Relaxed structures from a DFT study of the gas-phase reaction HfCl4 + Si(OCH3)(OSiH3)3 → Hf(CH3O)Cl3 + SiCl(OSiH3)3; second reactant: a molecular model of a methoxy group, surface modeled: silica

They can include metastable forms and fragments. Learned potentials proposed many of the starting structures.

The reactants' complex (1 C, 4 Cl, 12 H, 1 Hf, 4 O and 4 Si atoms, singlet), relaxed in ωB97X-D3(BJ):
26
pbc="F F F"
Hf 0.33 -2.38 0.111
Cl -0.203 -1.787 2.397
Cl -1.063 -4.259 -0.012
Cl 2.537 -3.053 0.557
Cl 0.638 -2.068 -2.257
C -2.671 -0.916 0.18
H -3.052 -1.883 -0.17
H -2.709 -0.871 1.277
H -3.254 -0.098 -0.264
O -1.299 -0.812 -0.253
Si -0.396 0.579 -0.169
O -0.856 1.495 1.052
Si -0.537 1.736 2.665
H -1.518 0.988 3.478
H -0.678 3.191 2.905
H 0.852 1.306 2.95
O -0.419 1.401 -1.532
Si 0.224 1.395 -3.064
H -0.56 0.493 -3.932
H 1.643 0.978 -2.984
H 0.133 2.791 -3.554
O 1.051 -0.168 0.089
Si 2.654 0.36 0.126
H 3.382 -0.279 -0.984
H 3.208 0.032 1.451
H 2.567 1.83 -0.064
